Relaxed crystal structures

Sr2Sb2O7 (Imma), relaxed in r2SCAN+rVV10:
{"group": "Imma", "cell": {"a": 7.464, "b": 10.369, "c": 7.688}, "sites": [["Sr", "4a", 0, 0, 0], ["Sr", "4c", 0.25, 0.25, 0.25], ["Sb", "4b", 0, 0, 0.5], ["Sb", "4d", 0.25, 0.25, 0.75], ["O", "4e", 0, 0.25, 0.8475], ["O", "8h", 0, 0.0914, 0.2815], ["O", "16j", 0.2032, 0.1188, 0.5691]]}

LaSbO4 (P21/c), relaxed in r2SCAN+rVV10:
{"group": "P2_1/c", "cell": {"a": 5.661, "b": 10.908, "c": 5.469, "beta": 100.33}, "sites": [["La", "4e", 0.4979, 0.867, 0.2787], ["Sb", "4e", 0.0659, 0.1292, 0.1232], ["O", "4e", -0.0512, -0.0356, 0.2103], ["O", "4e", 0.1951, 0.2404, 0.4232], ["O", "4e", 0.398, 0.073, 0.2353], ["O", "4e", 0.7607, 0.2097, 1.065]]}
